Relaxed point defects in ZrPdGa2 (Cmcm)

Each is one defect in a periodic cell, named by the atoms that it adds and removes. Nearby atoms may have rearranged, and its site needn't be the most stable one. Unless it was free, the lattice is the bulk crystal's, which may come from another functional.

One interstitial H atom (Ga8HPd4Zr4), relaxed in r2SCAN with the lattice free:
17
Lattice="2.1156 5.0038 0.0163 0.0003 -0.0417 -12.7559 -4.2398 -0.0588 -19.1338" pbc="T T T"
Ga -2.153 3.774 -28.388
Ga -2.184 3.789 -25.847
Pd -2.177 2.132 -23.884
Ga -2.176 3.8 -22.005
Zr -2.154 0.81 -20.806
Ga -2.136 3.766 -19.471
Zr -0.058 4.221 -17.562
Pd -2.158 2.117 -17.516
Zr -2.177 0.816 -14.404
Pd -0.051 2.944 -14.344
H -2.041 0.711 -12.453
Ga 0.06 1.283 -12.466
Zr -0.038 4.208 -11.204
Ga -0.048 1.271 -9.923
Pd -0.036 2.976 -8.009
Ga -0.127 1.34 -6.088
Ga -0.045 1.299 -3.531
